Relaxed structures from a DFT study of benzotriazole adsorbed on bare Ir(111)

They can include metastable forms and reference structures, such as a clean host or a free molecule. Learned potentials proposed many of the starting structures, and made any amorphous part.

A slab (C6H5Ir64N3), relaxed in r2SCAN+rVV10 with the first 32 atoms held:
78
Lattice="10.8437 0 0 -5.4218 9.3909 0 0 0 28" pbc="T T F"
Ir 0 1.565 5
Ir 2.711 1.565 5
Ir 5.422 1.565 5
Ir 8.133 1.565 5
Ir -1.355 3.913 5
Ir 1.355 3.913 5
Ir 4.066 3.913 5
Ir 6.777 3.913 5
Ir -2.711 6.261 5
Ir 0 6.261 5
Ir 2.711 6.261 5
Ir 5.422 6.261 5
Ir -4.066 8.608 5
Ir -1.355 8.608 5
Ir 1.355 8.608 5
Ir 4.066 8.608 5
Ir 1.355 0.783 7.213
Ir 4.066 0.783 7.213
Ir 6.777 0.783 7.213
Ir 9.488 0.783 7.213
Ir 0 3.13 7.213
Ir 2.711 3.13 7.213
Ir 5.422 3.13 7.213
Ir 8.133 3.13 7.213
Ir -1.355 5.478 7.213
Ir 1.355 5.478 7.213
Ir 4.066 5.478 7.213
Ir 6.777 5.478 7.213
Ir -2.711 7.826 7.213
Ir 0 7.826 7.213
Ir 2.711 7.826 7.213
Ir 5.422 7.826 7.213
Ir 1.354 2.345 9.376
Ir 4.075 2.341 9.384
Ir 6.779 2.344 9.397
Ir 9.485 2.348 9.385
Ir -2.7 4.712 9.401
Ir 0.005 4.71 9.4
Ir 2.712 4.699 9.383
Ir 5.435 4.696 9.388
Ir -4.043 7.036 9.404
Ir -1.343 7.04 9.427
Ir 1.35 7.047 9.408
Ir 4.07 7.039 9.395
Ir -2.69 9.38 9.401
Ir 0.008 9.376 9.411
Ir 2.698 9.374 9.404
Ir 5.424 9.38 9.384
Ir 2.689 1.591 11.541
Ir -1.36 3.862 11.543
Ir 1.373 3.881 11.548
Ir 2.761 6.24 11.549
Ir -4.116 8.624 11.54
Ir -0.01 1.561 11.557
Ir 5.434 1.614 11.563
Ir 8.129 1.558 11.559
Ir 4.069 3.913 11.555
Ir 6.777 3.921 11.562
Ir 5.429 6.251 11.565
Ir 4.059 8.607 11.563
Ir -1.396 8.667 11.628
Ir 0.036 6.184 11.688
Ir -2.711 6.265 11.691
Ir 1.346 8.606 11.666
C -0.7 6.02 13.732
C -2.056 6.641 13.711
C 0.533 6.747 13.734
C 0.636 8.227 13.672
C -0.701 8.831 13.799
C -1.921 8.095 13.861
H -0.665 4.992 14.078
H 1.416 6.222 14.082
N 4.472 0.707 14.33
H 1.379 8.669 14.336
H -2.774 6.178 14.387
H -3.782 8.914 14.533
N -2.774 8.972 14.473
N 3.244 0.782 14.69

A slab (C6H5Ir64N3), relaxed in rev-vdW-DF2 with the first 32 atoms held:
78
Lattice="10.9141 0 0 -5.4571 9.4519 0 0 0 28.182" pbc="T T F"
Ir 0 1.575 5.033
Ir 2.729 1.575 5.033
Ir 5.457 1.575 5.033
Ir 8.186 1.575 5.033
Ir -1.364 3.938 5.033
Ir 1.364 3.938 5.033
Ir 4.092 3.938 5.033
Ir 6.821 3.938 5.033
Ir -2.729 6.302 5.033
Ir 0 6.302 5.033
Ir 2.729 6.302 5.033
Ir 5.457 6.302 5.033
Ir -4.092 8.664 5.033
Ir -1.364 8.664 5.033
Ir 1.364 8.664 5.033
Ir 4.092 8.664 5.033
Ir 1.364 0.788 7.26
Ir 4.092 0.788 7.26
Ir 6.821 0.788 7.26
Ir 9.55 0.788 7.26
Ir 0 3.15 7.26
Ir 2.729 3.15 7.26
Ir 5.457 3.15 7.26
Ir 8.186 3.15 7.26
Ir -1.364 5.514 7.26
Ir 1.364 5.514 7.26
Ir 4.092 5.514 7.26
Ir 6.821 5.514 7.26
Ir -2.729 7.877 7.26
Ir 0 7.877 7.26
Ir 2.729 7.877 7.26
Ir 5.457 7.877 7.26
Ir 4.095 2.354 9.448
Ir 6.831 2.358 9.446
Ir -1.35 7.1 9.45
Ir 4.096 7.085 9.438
Ir 2.736 9.447 9.444
Ir -1.356 2.379 9.469
Ir 1.366 2.358 9.458
Ir -0.013 4.729 9.489
Ir 2.726 4.722 9.45
Ir 5.475 4.712 9.465
Ir 8.183 4.724 9.454
Ir -4.079 7.091 9.451
Ir 1.354 7.082 9.45
Ir -5.428 9.441 9.475
Ir -2.726 9.439 9.48
Ir -0.013 9.442 9.467
Ir 8.192 1.538 11.627
Ir 0.009 1.567 11.645
Ir 2.727 1.615 11.636
Ir 5.461 1.594 11.629
Ir 1.39 3.933 11.643
Ir 4.085 3.931 11.642
Ir -2.746 6.31 11.591
Ir 2.728 6.299 11.635
Ir 5.397 6.312 11.6
Ir 1.412 8.677 11.617
Ir 4.094 8.66 11.635
Ir -1.362 3.883 11.74
Ir 6.813 3.909 11.715
Ir 0.027 6.311 11.698
Ir -4.097 8.641 11.791
Ir -1.322 8.719 11.8
N -2.131 4.524 13.649
C -1.941 5.911 13.679
C -0.642 6.588 13.722
N 7.428 4.293 13.771
C -3.216 6.548 13.822
C -3.412 8.012 13.827
C -0.823 8.06 13.84
C -2.101 8.717 13.871
H 5.843 5.545 14.009
N 6.855 5.508 14.203
H 0.034 8.617 14.23
H 3.327 0.286 14.258
H 0.098 6.137 14.396
H -4.18 8.396 14.51

A slab (C6H5Ir64N3), relaxed in vdW-DF2 with the first 32 atoms held:
78
Lattice="11.2731 0 0 -5.6365 9.7628 0 0 0 29.1088" pbc="T T F"
Ir 0 1.627 5.198
Ir 2.818 1.627 5.198
Ir 5.637 1.627 5.198
Ir 8.455 1.627 5.198
Ir -1.409 4.068 5.198
Ir 1.409 4.068 5.198
Ir 4.227 4.068 5.198
Ir 7.045 4.068 5.198
Ir -2.818 6.509 5.198
Ir 0 6.509 5.198
Ir 2.818 6.509 5.198
Ir 5.637 6.509 5.198
Ir -4.227 8.949 5.198
Ir -1.409 8.949 5.198
Ir 1.409 8.949 5.198
Ir 4.227 8.949 5.198
Ir 1.409 0.814 7.499
Ir 4.227 0.814 7.499
Ir 7.045 0.814 7.499
Ir 9.864 0.814 7.499
Ir 0 3.254 7.499
Ir 2.818 3.254 7.499
Ir 5.637 3.254 7.499
Ir 8.455 3.254 7.499
Ir -1.409 5.695 7.499
Ir 1.409 5.695 7.499
Ir 4.227 5.695 7.499
Ir 7.045 5.695 7.499
Ir -2.818 8.136 7.499
Ir 0 8.136 7.499
Ir 2.818 8.136 7.499
Ir 5.637 8.136 7.499
Ir 4.226 2.432 9.748
Ir 7.05 2.428 9.735
Ir 5.636 4.882 9.745
Ir -1.396 2.437 9.75
Ir 1.41 2.44 9.76
Ir -2.814 4.892 9.758
Ir -0.002 4.907 9.777
Ir 2.81 4.887 9.753
Ir -4.212 7.331 9.784
Ir -1.406 7.336 9.787
Ir 1.386 7.311 9.771
Ir 4.223 7.321 9.754
Ir -5.603 9.745 9.783
Ir -0.016 9.745 9.776
Ir 2.823 9.748 9.752
Ir -2.817 9.751 9.79
Ir 0.005 1.618 12.018
Ir 8.457 1.625 12.011
Ir 2.797 1.704 12
Ir 5.658 1.661 11.999
Ir -1.398 4.012 12.003
Ir 7.035 4.036 11.997
Ir 1.404 4.089 12.023
Ir 4.235 4.067 12.018
Ir -2.86 6.423 12.006
Ir 2.801 6.502 12.026
Ir 5.575 6.493 11.999
Ir 4.24 8.941 12.02
Ir 1.471 8.968 11.995
Ir -0.05 6.503 12.206
Ir -4.211 8.916 12.191
Ir -1.352 9.04 12.156
C -0.815 6.958 14.301
C -0.881 8.446 14.315
C -3.461 8.575 14.317
C -2.1 9.195 14.311
H 3.586 0.469 14.617
C -2.149 6.38 14.562
C -3.349 7.141 14.615
H 0.018 8.965 14.623
H -0.023 6.527 14.911
H -4.196 9.113 14.912
N -2.412 5.121 15.093
N 7.026 6.286 15.182
H 6.023 6.39 15.277
N 7.607 5.05 15.445
